Relaxed structures: Rh2Ge on Ge(110)

The contact is strained to fit the semiconductor's face, in one or more orientations, and the learned potential PET-MAD chose the terminations. DFT then relaxed each cell, with the semiconductor's middle held.

A periodic cell with two interfaces (Ge72Rh38), relaxed in r2SCAN:
110
Lattice="4.0133 5.6757 0 -4.0133 5.6757 0 -0.0079 -3.2482 44.1299" pbc="T T T"
Ge -2.007 2.838 0
Ge 2.007 2.838 0
Ge 0 4.257 0
Ge 0 9.932 0
Ge 0 0 2.007
Ge 0 5.676 2.007
Ge -2.007 7.095 2.007
Ge 2.007 7.095 2.007
Ge -2.007 2.838 4.013
Ge 2.007 2.838 4.013
Ge 0 4.257 4.013
Ge 0 9.932 4.013
Ge 0 0 6.02
Ge 0 5.676 6.02
Ge -2.007 7.095 6.02
Ge 2.007 7.095 6.02
Ge -0.001 4.223 7.978
Ge -0.001 9.898 7.978
Ge -2.008 2.824 8.059
Ge 2.005 2.824 8.059
Ge -0.003 0.03 9.891
Ge -0.003 5.706 9.891
Ge -2.01 7.105 10.108
Ge 2.003 7.105 10.108
Ge -0.004 4.654 12.093
Ge -0.004 10.33 12.093
Ge -2.011 7.487 12.626
Ge 2.002 7.487 12.626
Rh -2.011 5.027 13.534
Rh 2.002 5.027 13.534
Rh -0.005 2.948 13.745
Rh -0.005 8.623 13.745
Ge -0.005 0.657 14.296
Ge -0.005 6.333 14.296
Ge -2.012 3.256 15.365
Ge 2.001 3.256 15.365
Rh -0.006 -0.963 15.949
Rh -0.006 4.712 15.949
Rh -0.007 1.874 16.568
Rh -0.007 7.55 16.568
Ge -2.013 6.183 17.387
Ge 2 6.184 17.387
Rh -2.013 3.691 17.724
Rh 2 3.691 17.724
Rh -0.006 -0.145 18.669
Rh -0.006 5.53 18.669
Ge -0.006 3.044 18.99
Ge -0.006 8.72 18.99
Rh -2.013 1.608 19.678
Rh 2 1.608 19.678
Rh -2.014 4.443 20.444
Rh 2 4.442 20.444
Ge -0.007 0.189 21.115
Ge -0.007 5.864 21.115
Rh -0.007 2.651 21.417
Rh -0.007 8.326 21.417
Rh -2.014 6.558 22.425
Rh 1.999 6.558 22.425
Ge -2.014 3.353 22.713
Ge 1.999 3.353 22.713
Rh -0.008 -0.885 23.396
Rh -0.008 4.79 23.396
Rh -0.008 1.958 24.153
Rh -0.008 7.633 24.153
Ge -2.014 6.198 24.86
Ge 1.999 6.198 24.86
Rh -2.014 3.71 25.149
Rh 1.999 3.709 25.149
Rh -0.008 -0.159 26.115
Rh -0.008 5.518 26.116
Ge -0.008 3.047 26.442
Ge -0.008 8.722 26.441
Rh -2.014 1.589 27.178
Rh 1.998 1.589 27.178
Rh -2.014 4.507 27.913
Rh 1.998 4.507 27.913
Ge -0.008 0.308 28.469
Ge -0.008 5.982 28.472
Rh -0.008 2.671 28.903
Rh -0.008 8.347 28.899
Ge -2.017 3.511 30.11
Ge 2.002 3.511 30.11
Rh -2.017 1.126 30.302
Rh 2.001 1.126 30.302
Rh -0.007 -0.774 30.741
Rh -0.008 4.893 30.746
Ge -0.008 1.643 31.584
Ge -0.008 7.3 31.595
Ge -2.017 5.094 32.135
Ge 2.002 5.094 32.135
Ge -0.008 2.453 33.996
Ge -0.008 8.129 34
Ge -2.014 3.86 34.223
Ge 1.999 3.86 34.223
Ge -0.007 1.034 36.057
Ge -0.007 6.708 36.059
Ge -2.014 5.302 36.162
Ge 2 5.302 36.162
Ge -0.008 2.427 38.11
Ge -2.015 3.846 38.11
Ge 1.999 3.846 38.11
Ge -0.008 8.103 38.11
Ge -0.008 1.008 40.117
Ge -2.015 5.265 40.117
Ge 1.999 5.265 40.117
Ge -0.008 6.684 40.117
Ge -0.008 2.427 42.123
Ge -2.015 3.846 42.123
Ge 1.999 3.846 42.123
Ge -0.008 8.103 42.123

A periodic cell with two interfaces (Ge108Rh60), relaxed in r2SCAN:
168
Lattice="4.0133 5.6757 0 -8.0266 5.6757 0 0.2936 -2.0565 44.7364" pbc="T T T"
Ge -2.007 2.838 0
Ge 2.007 2.838 0
Ge -4.013 4.257 0
Ge 0 4.257 0
Ge -2.007 8.514 0
Ge -4.013 9.932 0
Ge 0 0 2.007
Ge -2.007 1.419 2.007
Ge -4.013 5.676 2.007
Ge 0 5.676 2.007
Ge -6.02 7.095 2.007
Ge -2.007 7.095 2.007
Ge -2.007 2.838 4.013
Ge 2.007 2.838 4.013
Ge -4.013 4.257 4.013
Ge 0 4.257 4.013
Ge -2.007 8.514 4.013
Ge -4.013 9.932 4.013
Ge 0 0 6.02
Ge -2.007 1.419 6.02
Ge -4.013 5.676 6.02
Ge 0 5.676 6.02
Ge -6.02 7.095 6.02
Ge -2.007 7.095 6.02
Ge 1.99 2.849 8.04
Ge -2 2.887 8.001
Ge -4.035 4.253 8.019
Ge -2.001 8.489 8.007
Ge -4.005 9.878 7.971
Ge 0.022 4.285 8.074
Ge 0.03 -0.003 9.888
Ge -2.041 7 9.938
Ge -1.95 1.434 9.959
Ge -4.096 5.663 10.005
Ge 0.033 5.701 10.139
Ge -6.041 7.141 10.07
Ge -4.458 4.401 12.097
Ge -1.84 8.094 12.082
Ge -1.454 2.391 12.169
Ge -3.927 10.507 12.178
Ge -0.368 5.165 12.585
Ge -6.051 7.546 12.594
Rh -2.417 4.209 13.463
Rh -3.758 8.433 13.471
Rh -1.005 0.666 13.803
Rh -6.239 5.389 13.796
Rh 0.217 3.155 13.861
Rh -1.432 6.83 14.149
Ge -3.177 2.016 14.245
Ge 2.364 4.083 14.225
Ge -3.939 6.044 14.169
Rh -4.37 3.82 15.44
Rh 0.843 5.561 15.414
Rh -5.555 7.595 15.446
Ge -2.618 8.729 15.731
Ge 0.242 1.105 15.841
Ge -1.354 4.716 15.786
Rh -1.925 2.387 16.308
Rh 3.383 4.444 16.387
Rh -3.262 6.258 16.451
Rh -6.055 5.327 17.11
Rh -0.69 7.197 17.127
Rh 0.657 3.361 17.155
Ge 1.336 5.772 17.832
Ge -4.008 3.881 17.855
Ge -5.308 7.681 17.882
Rh -2.984 8.512 18.138
Rh -0.353 0.923 18.194
Rh -1.669 4.697 18.173
Rh -2.713 2.206 19.134
Rh 2.655 4.117 19.144
Rh -4.017 5.998 19.144
Ge -0.37 3.037 19.45
Ge -7.044 4.938 19.43
Ge -1.687 6.83 19.426
Rh 1.665 1.624 20.142
Rh -5.033 3.524 20.143
Rh 0.325 5.406 20.137
Rh -1.027 0.682 20.904
Rh -2.357 4.459 20.907
Rh -3.688 8.247 20.89
Ge -3.045 2.1 21.571
Ge 2.307 3.988 21.568
Ge -4.379 5.881 21.574
Rh -0.017 3.159 21.876
Rh -6.703 5.053 21.867
Rh -1.352 6.943 21.862
Rh -4.366 3.763 22.883
Rh 0.986 5.652 22.878
Rh -5.7 7.546 22.869
Ge 0.002 1.042 23.177
Ge -1.338 4.824 23.171
Ge -2.673 8.605 23.174
Rh 3.336 4.347 23.841
Rh -3.361 6.246 23.837
Rh -2.03 2.458 23.855
Rh 0.645 3.405 24.603
Rh -6.043 5.299 24.607
Rh -0.685 7.181 24.602
Ge -4.031 3.876 25.318
Ge 1.327 5.768 25.314
Ge -5.347 7.669 25.295
Rh -0.345 0.914 25.601
Rh -1.7 4.707 25.6
Rh -3.005 8.5 25.61
Rh -2.734 2.195 26.605
Rh 2.661 4.107 26.551
Rh -4.049 6.009 26.57
Ge -0.409 3.025 26.863
Ge -7.054 4.934 26.912
Ge -1.71 6.825 26.888
Rh 1.652 1.669 27.59
Rh -5.028 3.509 27.617
Rh 0.337 5.38 27.633
Rh -2.455 4.446 28.292
Rh -1.075 0.588 28.356
Rh -3.793 8.318 28.434
Ge 2.068 3.927 28.903
Ge -3.102 1.977 29.012
Ge -4.365 5.989 28.956
Rh -0.162 3.114 29.299
Rh -6.563 5.146 29.329
Rh -1.349 6.886 29.303
Ge -0.058 0.951 30.518
Ge -2.543 8.69 30.497
Rh -4.288 3.878 30.591
Ge -1.78 4.664 30.574
Rh 2.091 1.878 30.878
Rh 3.313 4.368 30.942
Rh 0.521 5.322 30.944
Rh -1.963 2.276 31.271
Rh -3.304 6.499 31.28
Ge 0.333 3.165 32.145
Ge -5.355 5.543 32.153
Ge -1.794 0.204 32.563
Ge -1.26 6.309 32.643
Ge -4.268 8.316 32.573
Ge -3.88 2.617 32.659
Ge -5.758 5.011 34.598
Ge 0.317 3.572 34.668
Ge -1.628 5.049 34.735
Ge -3.683 3.713 34.801
Ge -3.775 9.279 34.78
Ge 2.272 5.04 34.853
Ge -3.725 2.225 36.731
Ge 0.311 2.189 36.697
Ge -5.748 6.427 36.662
Ge -1.691 6.461 36.719
Ge -3.727 7.826 36.737
Ge -1.721 0.836 36.767
Ge -3.72 3.619 38.716
Ge 0.294 3.619 38.716
Ge -5.726 5.038 38.716
Ge -1.713 5.038 38.716
Ge 2.3 5.038 38.716
Ge -3.72 9.295 38.716
Ge -1.713 0.781 40.723
Ge -3.72 2.2 40.723
Ge 0.294 2.2 40.723
Ge -5.726 6.457 40.723
Ge -1.713 6.457 40.723
Ge -3.72 7.876 40.723
Ge -3.72 3.619 42.73
Ge 0.294 3.619 42.73
Ge -5.726 5.038 42.73
Ge -1.713 5.038 42.73
Ge 2.3 5.038 42.73
Ge -3.72 9.295 42.73
